Relaxed structures: Pm-3m Na3OCl(100) on Fm-3m MgO(100)

4 cells of Na3OCl(100) on 9 of MgO(100), with [001] along [011]; the film is strained by +0.1% and +0.1% in the plane and +0.2% along its normal. The learned potential PET-MAD placed the film on the substrate, for up to three pairs of terminations. DFT then relaxed up to 6 Å on each side of the interface, with the rest of the substrate held and the rest of the film rigid, and the same atoms of each slab alone.

The interface (20 Cl, 81 Mg, 60 Na and 101 O atoms), relaxed in r2SCAN+rVV10:
262
Lattice="8.8772 0 0 0 8.8772 0 0 0 53.76" pbc="T T F"
Mg 2.956 0 7.239
Mg 5.915 0 7.239
Mg 8.875 0 7.239
O 1.477 1.479 7.223
O 4.436 1.479 7.223
O 7.396 1.479 7.223
Mg 2.956 2.959 7.239
Mg 5.915 2.959 7.239
Mg 8.875 2.959 7.239
O 1.477 4.438 7.223
O 4.436 4.438 7.223
O 7.396 4.438 7.223
Mg 2.956 5.918 7.239
Mg 5.915 5.918 7.239
Mg 8.875 5.918 7.239
O 1.477 7.397 7.223
O 4.436 7.397 7.223
O 7.396 7.397 7.223
O 2.956 -0.001 9.346
O 5.915 -0.001 9.346
O 8.874 -0.001 9.346
Mg 1.477 1.479 9.327
Mg 4.436 1.479 9.327
Mg 7.395 1.479 9.327
O 2.956 2.958 9.346
O 5.915 2.958 9.346
O 8.874 2.958 9.346
Mg 1.477 4.439 9.327
Mg 4.436 4.439 9.327
Mg 7.395 4.439 9.327
O 2.956 5.918 9.346
O 5.915 5.918 9.346
O 8.874 5.918 9.346
Mg 1.477 7.397 9.327
Mg 4.436 7.397 9.327
Mg 7.395 7.397 9.327
Mg 2.957 0 11.422
Mg 5.916 0 11.422
Mg 8.875 0 11.422
O 1.478 1.479 11.439
O 4.437 1.479 11.439
O 7.396 1.479 11.439
Mg 2.957 2.959 11.422
Mg 5.916 2.959 11.422
Mg 8.875 2.959 11.422
O 1.478 4.438 11.439
O 4.437 4.438 11.439
O 7.396 4.438 11.439
Mg 2.957 5.918 11.422
Mg 5.916 5.918 11.422
Mg 8.875 5.918 11.422
O 1.478 7.397 11.439
O 4.437 7.397 11.439
O 7.396 7.397 11.439
O 0 0 13.522
O 2.959 0 13.522
O 5.918 0 13.522
Mg 1.48 1.48 13.522
Mg 4.439 1.48 13.522
Mg 7.398 1.48 13.522
O 0 2.959 13.522
O 2.959 2.959 13.522
O 5.918 2.959 13.522
Mg 1.48 4.439 13.522
Mg 4.439 4.439 13.522
Mg 7.398 4.439 13.522
O 0 5.918 13.522
O 2.959 5.918 13.522
O 5.918 5.918 13.522
Mg 1.48 7.398 13.522
Mg 4.439 7.398 13.522
Mg 7.398 7.398 13.522
Mg 0 0 15.614
Mg 2.959 0 15.614
Mg 5.918 0 15.614
O 1.48 1.48 15.614
O 4.439 1.48 15.614
O 7.398 1.48 15.614
Mg 0 2.959 15.614
Mg 2.959 2.959 15.614
Mg 5.918 2.959 15.614
O 1.48 4.439 15.614
O 4.439 4.439 15.614
O 7.398 4.439 15.614
Mg 0 5.918 15.614
Mg 2.959 5.918 15.614
Mg 5.918 5.918 15.614
O 1.48 7.398 15.614
O 4.439 7.398 15.614
O 7.398 7.398 15.614
O 0 0 17.707
O 2.959 0 17.707
O 5.918 0 17.707
Mg 1.48 1.48 17.707
Mg 4.439 1.48 17.707
Mg 7.398 1.48 17.707
O 0 2.959 17.707
O 2.959 2.959 17.707
O 5.918 2.959 17.707
Mg 1.48 4.439 17.707
Mg 4.439 4.439 17.707
Mg 7.398 4.439 17.707
O 0 5.918 17.707
O 2.959 5.918 17.707
O 5.918 5.918 17.707
Mg 1.48 7.398 17.707
Mg 4.439 7.398 17.707
Mg 7.398 7.398 17.707
O 1.47 1.477 19.801
O 4.448 1.477 19.801
O 7.398 1.476 19.814
Mg 2.959 2.972 19.796
Mg 5.93 2.973 19.809
Mg 8.865 2.973 19.809
O 1.474 4.445 19.807
O 4.444 4.445 19.807
O 7.398 4.441 19.814
Mg 2.959 5.919 19.805
Mg 5.931 5.917 19.816
Mg 8.865 5.917 19.816
O 1.473 7.392 19.808
O 4.445 7.392 19.808
O 7.398 7.394 19.815
Mg 2.959 8.863 19.797
Mg 5.929 8.861 19.808
Mg 8.866 8.861 19.808
O 2.959 2.981 21.846
Mg 1.478 1.48 21.856
Mg 4.441 1.48 21.856
Mg 7.398 1.474 21.9
O 5.934 2.968 21.914
O 8.861 2.968 21.914
Mg 1.448 4.457 21.914
Mg 4.47 4.457 21.914
O 2.959 5.925 21.909
O 5.922 5.92 21.939
O 8.873 5.92 21.939
Mg 1.446 7.379 21.918
Mg 4.472 7.379 21.918
O 2.959 8.853 21.854
O 5.936 8.856 21.928
O 8.86 8.856 21.928
Mg 7.398 4.488 22.009
Mg 7.398 7.341 21.998
Mg 2.959 0.034 23.863
O 1.517 1.484 23.898
O 4.4 1.484 23.898
Mg 2.959 2.948 23.863
Mg 2.959 5.926 23.909
Mg 0.026 0.034 23.987
Mg 5.893 0.034 23.987
O 7.398 1.47 24.037
Mg 0.026 2.917 23.963
Mg 5.892 2.917 23.964
O 1.521 4.398 24.056
O 4.397 4.398 24.057
O 1.52 7.446 24.099
O 4.398 7.446 24.1
O 7.398 4.372 24.247
O 7.398 7.44 24.346
Mg 0.118 5.876 24.515
Mg 5.801 5.877 24.515
Na 7.4 1.165 26.432
Na 1.151 8.041 26.538
Na 4.775 8.042 26.539
O 0.634 5.859 26.58
O 5.289 5.86 26.581
Na 2.962 1.666 26.747
Na 2.963 5.494 26.744
O 0.705 1.37 26.765
O 5.22 1.373 26.765
Na 0.428 3.632 26.809
Na 5.501 3.633 26.808
Na 7.4 6.472 26.808
Cl 2.965 7.889 28.828
Na 0.598 1.29 28.934
Na 5.325 1.281 28.934
Cl 2.956 3.701 28.852
Na 0.716 5.861 28.894
Na 5.207 5.87 28.894
Cl 7.404 3.657 29.022
Cl 7.397 8.015 29.114
O 0.741 1.368 31.147
Na 2.961 1.366 31.147
O 5.18 1.368 31.147
Na 7.399 1.366 31.147
Na 0.74 3.587 31.147
Na 5.178 3.587 31.147
O 0.741 5.806 31.147
Na 2.961 5.805 31.147
O 5.18 5.806 31.147
Na 7.399 5.805 31.147
Na 0.74 8.026 31.147
Na 5.178 8.026 31.147
Na 0.741 1.367 33.367
Na 5.18 1.367 33.367
Cl 2.96 3.586 33.367
Cl 7.398 3.586 33.367
Na 0.741 5.806 33.367
Na 5.18 5.806 33.367
Cl 2.96 8.025 33.367
Cl 7.398 8.025 33.367
O 0.741 1.368 35.587
Na 2.961 1.366 35.587
O 5.18 1.368 35.587
Na 7.399 1.366 35.587
Na 0.74 3.587 35.586
Na 5.178 3.587 35.586
O 0.741 5.806 35.587
Na 2.961 5.805 35.587
O 5.18 5.806 35.587
Na 7.399 5.805 35.587
Na 0.74 8.026 35.586
Na 5.178 8.026 35.586
Na 0.741 1.367 37.807
Na 5.18 1.367 37.807
Cl 2.96 3.586 37.807
Cl 7.398 3.586 37.807
Na 0.741 5.806 37.807
Na 5.18 5.806 37.807
Cl 2.96 8.025 37.807
Cl 7.398 8.025 37.807
O 0.741 1.368 40.026
Na 2.961 1.366 40.027
O 5.18 1.368 40.026
Na 7.399 1.366 40.027
Na 0.74 3.587 40.026
Na 5.178 3.587 40.026
O 0.741 5.806 40.026
Na 2.961 5.805 40.027
O 5.18 5.806 40.026
Na 7.399 5.805 40.027
Na 0.74 8.026 40.026
Na 5.178 8.026 40.026
Na 0.738 1.361 42.239
Na 5.177 1.361 42.239
Cl 2.953 3.598 42.233
Cl 7.391 3.598 42.233
Na 0.738 5.799 42.239
Na 5.177 5.799 42.239
Cl 2.953 8.037 42.233
Cl 7.391 8.037 42.233
Na 2.962 1.36 44.438
Na 7.401 1.36 44.438
Na 0.749 3.587 44.441
Na 5.188 3.587 44.441
Na 2.962 5.799 44.438
Na 7.401 5.799 44.438
Na 0.749 8.025 44.441
Na 5.188 8.025 44.441
O 0.743 1.368 44.457
O 5.181 1.368 44.457
O 0.743 5.806 44.457
O 5.181 5.806 44.457
Cl 2.947 3.593 46.526
Cl 7.385 3.593 46.526
Cl 2.947 8.032 46.526
Cl 7.385 8.032 46.526
Na 0.745 1.367 46.633
Na 5.184 1.367 46.633
Na 0.745 5.805 46.633
Na 5.184 5.805 46.633

The strained slab of Pm-3m Na3OCl(100) alone (20 Cl, 60 Na and 20 O atoms), relaxed in r2SCAN+rVV10:
100
Lattice="8.8772 0 0 0 8.8772 0 0 0 33.6" pbc="T T F"
Na 7.408 1.26 6.812
Na 0.67 3.569 6.847
Na 5.263 3.568 6.842
Na 2.969 5.697 6.832
Na 7.408 5.863 6.829
Na 0.841 8.006 6.813
Na 5.096 8.007 6.819
O 0.744 1.349 6.877
O 5.189 1.346 6.877
Na 2.97 1.431 6.894
O 0.748 5.786 6.867
O 5.185 5.794 6.866
Cl 2.99 3.586 9.028
Cl 7.368 3.598 9.047
Cl 2.927 8.008 9.034
Na 0.724 1.312 9.085
Na 5.216 1.344 9.086
Na 0.743 5.805 9.079
Na 5.197 5.774 9.08
Cl 7.425 8.001 9.055
O 0.749 1.348 11.302
Na 2.968 1.347 11.302
O 5.187 1.348 11.302
Na 7.407 1.347 11.302
Na 0.747 3.568 11.302
Na 5.185 3.568 11.302
O 0.749 5.787 11.302
Na 2.968 5.785 11.302
O 5.187 5.787 11.302
Na 7.407 5.785 11.302
Na 0.747 8.007 11.302
Na 5.185 8.007 11.302
Na 0.748 1.348 13.522
Na 5.187 1.348 13.522
Cl 2.967 3.567 13.522
Cl 7.405 3.567 13.522
Na 0.748 5.787 13.522
Na 5.187 5.787 13.522
Cl 2.967 8.006 13.522
Cl 7.405 8.006 13.522
O 0.749 1.348 15.742
Na 2.968 1.347 15.742
O 5.187 1.348 15.742
Na 7.407 1.347 15.742
Na 0.747 3.568 15.742
Na 5.185 3.568 15.742
O 0.749 5.787 15.742
Na 2.968 5.785 15.742
O 5.187 5.787 15.742
Na 7.407 5.785 15.742
Na 0.747 8.007 15.742
Na 5.185 8.007 15.742
Na 0.748 1.348 17.962
Na 5.187 1.348 17.962
Cl 2.967 3.567 17.962
Cl 7.405 3.567 17.962
Na 0.748 5.787 17.962
Na 5.187 5.787 17.962
Cl 2.967 8.006 17.962
Cl 7.405 8.006 17.962
O 0.749 1.348 20.182
Na 2.968 1.347 20.182
O 5.187 1.348 20.182
Na 7.407 1.347 20.182
Na 0.747 3.568 20.181
Na 5.185 3.568 20.181
O 0.749 5.787 20.182
Na 2.968 5.785 20.182
O 5.187 5.787 20.182
Na 7.407 5.785 20.182
Na 0.747 8.007 20.181
Na 5.185 8.007 20.181
Na 0.745 1.341 22.394
Na 5.184 1.341 22.394
Cl 2.96 3.579 22.388
Cl 7.398 3.579 22.388
Na 0.745 5.78 22.394
Na 5.184 5.78 22.394
Cl 2.96 8.018 22.388
Cl 7.398 8.018 22.388
O 0.75 1.349 24.613
Na 2.97 1.341 24.593
O 5.189 1.349 24.613
Na 7.408 1.341 24.593
Na 0.756 3.568 24.596
Na 5.195 3.568 24.596
O 0.75 5.787 24.613
Na 2.97 5.779 24.593
O 5.189 5.787 24.613
Na 7.408 5.779 24.593
Na 0.756 8.006 24.596
Na 5.195 8.006 24.596
Cl 2.954 3.574 26.681
Cl 7.392 3.574 26.681
Cl 2.954 8.013 26.681
Cl 7.392 8.013 26.681
Na 0.752 1.348 26.788
Na 5.191 1.348 26.788
Na 0.752 5.786 26.788
Na 5.191 5.786 26.788

The interface (20 Cl, 81 Mg, 60 Na and 101 O atoms), relaxed in r2SCAN+rVV10:
262
Lattice="8.8772 0 0 0 8.8772 0 0 0 53.76" pbc="T T F"
Mg 2.956 0 7.21
Mg 5.915 0 7.21
Mg 8.875 0 7.21
O 1.477 1.479 7.194
O 4.436 1.479 7.194
O 7.396 1.479 7.194
Mg 2.956 2.959 7.21
Mg 5.915 2.959 7.21
Mg 8.875 2.959 7.21
O 1.477 4.438 7.194
O 4.436 4.438 7.194
O 7.396 4.438 7.194
Mg 2.956 5.918 7.21
Mg 5.915 5.918 7.21
Mg 8.875 5.918 7.21
O 1.477 7.397 7.194
O 4.436 7.397 7.194
O 7.396 7.397 7.194
O 2.956 -0.001 9.316
O 5.915 -0.001 9.316
O 8.874 -0.001 9.316
Mg 1.477 1.479 9.298
Mg 4.436 1.479 9.298
Mg 7.395 1.479 9.298
O 2.956 2.958 9.316
O 5.915 2.958 9.316
O 8.874 2.958 9.316
Mg 1.477 4.439 9.298
Mg 4.436 4.439 9.298
Mg 7.395 4.439 9.298
O 2.956 5.918 9.316
O 5.915 5.918 9.316
O 8.874 5.918 9.316
Mg 1.477 7.397 9.298
Mg 4.436 7.397 9.298
Mg 7.395 7.397 9.298
Mg 2.957 0 11.392
Mg 5.916 0 11.392
Mg 8.875 0 11.392
O 1.478 1.479 11.41
O 4.437 1.479 11.41
O 7.396 1.479 11.41
Mg 2.957 2.959 11.392
Mg 5.916 2.959 11.392
Mg 8.875 2.959 11.392
O 1.478 4.438 11.41
O 4.437 4.438 11.41
O 7.396 4.438 11.41
Mg 2.957 5.918 11.392
Mg 5.916 5.918 11.392
Mg 8.875 5.918 11.392
O 1.478 7.397 11.41
O 4.437 7.397 11.41
O 7.396 7.397 11.41
O 0 0 13.492
O 2.959 0 13.492
O 5.918 0 13.492
Mg 1.48 1.48 13.492
Mg 4.439 1.48 13.492
Mg 7.398 1.48 13.492
O 0 2.959 13.492
O 2.959 2.959 13.492
O 5.918 2.959 13.492
Mg 1.48 4.439 13.492
Mg 4.439 4.439 13.492
Mg 7.398 4.439 13.492
O 0 5.918 13.492
O 2.959 5.918 13.492
O 5.918 5.918 13.492
Mg 1.48 7.398 13.492
Mg 4.439 7.398 13.492
Mg 7.398 7.398 13.492
Mg 0 0 15.585
Mg 2.959 0 15.585
Mg 5.918 0 15.585
O 1.48 1.48 15.585
O 4.439 1.48 15.585
O 7.398 1.48 15.585
Mg 0 2.959 15.585
Mg 2.959 2.959 15.585
Mg 5.918 2.959 15.585
O 1.48 4.439 15.585
O 4.439 4.439 15.585
O 7.398 4.439 15.585
Mg 0 5.918 15.585
Mg 2.959 5.918 15.585
Mg 5.918 5.918 15.585
O 1.48 7.398 15.585
O 4.439 7.398 15.585
O 7.398 7.398 15.585
O 0 0 17.677
O 2.959 0 17.677
O 5.918 0 17.677
Mg 1.48 1.48 17.677
Mg 4.439 1.48 17.677
Mg 7.398 1.48 17.677
O 0 2.959 17.677
O 2.959 2.959 17.677
O 5.918 2.959 17.677
Mg 1.48 4.439 17.677
Mg 4.439 4.439 17.677
Mg 7.398 4.439 17.677
O 0 5.918 17.677
O 2.959 5.918 17.677
O 5.918 5.918 17.677
Mg 1.48 7.398 17.677
Mg 4.439 7.398 17.677
Mg 7.398 7.398 17.677
O 1.486 1.471 19.784
O 4.43 1.471 19.777
O 7.403 1.471 19.77
Mg 0.011 2.955 19.77
Mg 2.956 2.955 19.776
Mg 5.914 2.955 19.762
O 1.486 4.444 19.778
O 4.431 4.444 19.77
O 7.403 4.444 19.761
Mg 0.011 5.929 19.778
Mg 2.956 5.929 19.783
Mg 5.915 5.929 19.77
O 1.486 7.404 19.791
O 4.43 7.404 19.784
O 7.402 7.404 19.778
Mg 0.01 8.873 19.783
Mg 2.956 8.874 19.786
Mg 5.914 8.874 19.777
O 0.016 2.952 21.839
O 5.91 2.951 21.809
Mg 7.407 4.448 21.819
O 5.91 5.934 21.84
O 0.018 -0.001 21.912
O 5.906 0 21.877
Mg 1.482 1.467 21.911
Mg 4.432 1.473 21.881
Mg 7.409 1.472 21.852
O 2.958 2.948 21.874
Mg 4.433 4.45 21.852
Mg 1.482 4.453 21.881
O 0.014 5.932 21.873
O 2.959 5.935 21.913
Mg 1.484 7.403 21.948
Mg 4.428 7.401 21.912
Mg 7.412 7.402 21.884
O 2.96 0.001 21.959
Mg 5.951 2.986 23.824
O 7.385 4.425 23.846
Mg 5.952 0.018 23.941
O 7.383 1.516 23.915
Mg 2.971 2.994 23.93
Mg 8.843 2.987 23.889
O 4.476 4.421 23.922
Mg 5.948 5.884 23.89
O 1.466 4.423 23.971
Mg 8.838 5.88 23.995
O 7.38 7.384 23.972
Mg 2.975 0.017 24.147
Mg 8.829 0.018 24.082
O 1.467 1.528 24.111
O 4.48 1.527 24.064
Mg 2.976 5.871 24.072
O 4.485 7.384 24.115
O 1.464 7.38 24.17
Na 1.243 2.232 26.642
Na 5.033 2.318 26.625
Na 5.192 7.15 26.637
Na 1.196 7.121 26.685
Cl 7.987 0.298 26.784
Cl 3.268 4.957 26.808
Cl 7.902 4.978 26.823
Cl 3.218 0.257 26.855
Na 7.744 2.615 28.571
Na 5.59 4.818 28.644
Na 1.086 4.806 28.707
Na 7.757 7.044 28.708
O 1.098 2.577 28.835
O 5.503 2.581 28.769
O 5.525 7.044 28.831
O 1.102 7.025 28.91
Na 1.075 0.354 29.046
Na 3.305 6.991 29.05
Na 5.557 0.368 29.056
Na 3.293 2.648 29.147
Cl 3.345 0.396 31.083
Cl 7.726 0.402 31.094
Na 0.927 2.662 31.066
Na 5.653 2.678 31.051
Cl 3.337 4.802 31.107
Cl 7.726 4.793 31.12
Na 1.002 6.921 31.092
Na 5.607 6.926 31.067
Na 1.085 0.371 33.295
Na 5.524 0.371 33.295
O 1.087 2.59 33.295
Na 3.306 2.588 33.296
O 5.525 2.59 33.295
Na 7.745 2.588 33.296
Na 1.085 4.809 33.295
Na 5.524 4.809 33.295
O 1.087 7.028 33.295
Na 3.306 7.027 33.296
O 5.525 7.028 33.295
Na 7.745 7.027 33.296
Cl 3.305 0.37 35.515
Cl 7.744 0.37 35.515
Na 1.087 2.59 35.515
Na 5.525 2.59 35.515
Cl 3.305 4.808 35.515
Cl 7.744 4.808 35.515
Na 1.087 7.028 35.515
Na 5.525 7.028 35.515
Na 1.085 0.371 37.735
Na 5.524 0.371 37.735
O 1.087 2.59 37.735
Na 3.306 2.588 37.735
O 5.525 2.59 37.735
Na 7.745 2.588 37.735
Na 1.085 4.809 37.735
Na 5.524 4.809 37.735
O 1.087 7.028 37.735
Na 3.306 7.027 37.735
O 5.525 7.028 37.735
Na 7.745 7.027 37.735
Cl 3.305 0.37 39.955
Cl 7.744 0.37 39.955
Na 1.087 2.59 39.955
Na 5.525 2.59 39.955
Cl 3.305 4.808 39.955
Cl 7.744 4.808 39.955
Na 1.087 7.028 39.955
Na 5.525 7.028 39.955
Na 1.085 0.371 42.175
Na 5.524 0.371 42.175
O 1.087 2.59 42.175
Na 3.306 2.588 42.175
O 5.525 2.59 42.175
Na 7.745 2.588 42.175
Na 1.085 4.809 42.175
Na 5.524 4.809 42.175
O 1.087 7.028 42.175
Na 3.306 7.027 42.175
O 5.525 7.028 42.175
Na 7.745 7.027 42.175
Cl 3.298 0.378 44.442
Cl 7.737 0.378 44.442
Na 1.082 2.585 44.393
Na 5.52 2.585 44.393
Cl 3.298 4.816 44.442
Cl 7.737 4.816 44.442
Na 1.082 7.023 44.393
Na 5.52 7.023 44.393
Na 1.089 0.371 46.639
Na 5.527 0.371 46.639
O 1.083 2.59 46.604
Na 3.307 2.586 46.641
O 5.522 2.59 46.604
Na 7.745 2.586 46.641
Na 1.089 4.809 46.639
Na 5.527 4.809 46.639
O 1.083 7.028 46.604
Na 3.307 7.025 46.641
O 5.522 7.028 46.604
Na 7.745 7.025 46.641

The strained slab of Pm-3m Na3OCl(100) alone (20 Cl, 60 Na and 20 O atoms), relaxed in r2SCAN+rVV10:
100
Lattice="8.8772 0 0 0 8.8772 0 0 0 33.6" pbc="T T F"
Na 5.563 2.358 6.805
Na 1.105 2.828 6.804
Na 1.087 6.819 6.803
Na 5.553 7.27 6.804
Cl 3.405 0.384 6.883
Cl 7.675 0.374 6.882
Cl 3.22 4.823 6.889
Cl 7.832 4.815 6.886
Na 5.434 4.818 8.834
Na 0.994 0.38 8.851
Na 3.323 2.495 8.992
O 1.102 2.596 8.988
O 5.543 2.602 8.988
Na 7.761 2.708 9.009
Na 7.757 6.933 9.019
O 1.1 7.043 8.986
O 5.538 7.032 8.985
Na 3.319 7.14 8.989
Na 5.636 0.377 9.171
Na 1.204 4.821 9.156
Cl 3.355 0.376 11.227
Cl 7.747 0.358 11.233
Na 1.109 2.519 11.209
Na 5.532 2.69 11.208
Cl 3.307 4.823 11.235
Cl 7.795 4.839 11.23
Na 5.532 6.949 11.208
Na 1.103 7.121 11.208
Na 1.105 0.381 13.425
Na 5.543 0.381 13.425
O 1.106 2.6 13.425
Na 3.326 2.599 13.425
O 5.545 2.6 13.425
Na 7.764 2.599 13.425
Na 1.105 4.82 13.425
Na 5.543 4.82 13.425
O 1.106 7.039 13.425
Na 3.326 7.037 13.425
O 5.545 7.039 13.425
Na 7.764 7.037 13.425
Cl 3.325 0.38 15.645
Cl 7.763 0.38 15.645
Na 1.106 2.6 15.645
Na 5.545 2.6 15.645
Cl 3.325 4.819 15.645
Cl 7.763 4.819 15.645
Na 1.106 7.038 15.645
Na 5.545 7.038 15.645
Na 1.105 0.381 17.865
Na 5.543 0.381 17.865
O 1.106 2.6 17.865
Na 3.326 2.599 17.865
O 5.545 2.6 17.865
Na 7.764 2.599 17.865
Na 1.105 4.82 17.865
Na 5.543 4.82 17.865
O 1.106 7.039 17.865
Na 3.326 7.037 17.865
O 5.545 7.039 17.865
Na 7.764 7.037 17.865
Cl 3.325 0.38 20.085
Cl 7.763 0.38 20.085
Na 1.106 2.6 20.085
Na 5.545 2.6 20.085
Cl 3.325 4.819 20.085
Cl 7.763 4.819 20.085
Na 1.106 7.038 20.085
Na 5.545 7.038 20.085
Na 1.105 0.381 22.304
Na 5.543 0.381 22.304
O 1.106 2.6 22.305
Na 3.326 2.599 22.305
O 5.545 2.6 22.305
Na 7.764 2.599 22.305
Na 1.105 4.82 22.304
Na 5.543 4.82 22.304
O 1.106 7.039 22.305
Na 3.326 7.037 22.305
O 5.545 7.039 22.305
Na 7.764 7.037 22.305
Na 1.101 2.595 24.523
Na 5.54 2.595 24.523
Na 1.101 7.034 24.523
Na 5.54 7.034 24.523
Cl 3.318 0.388 24.572
Cl 7.756 0.388 24.572
Cl 3.318 4.826 24.572
Cl 7.756 4.826 24.572
O 1.103 2.6 26.734
O 5.542 2.6 26.734
O 1.103 7.038 26.734
O 5.542 7.038 26.734
Na 1.108 0.381 26.768
Na 5.547 0.381 26.768
Na 3.326 2.596 26.771
Na 7.765 2.596 26.771
Na 1.108 4.82 26.768
Na 5.547 4.82 26.768
Na 3.326 7.035 26.771
Na 7.765 7.035 26.771
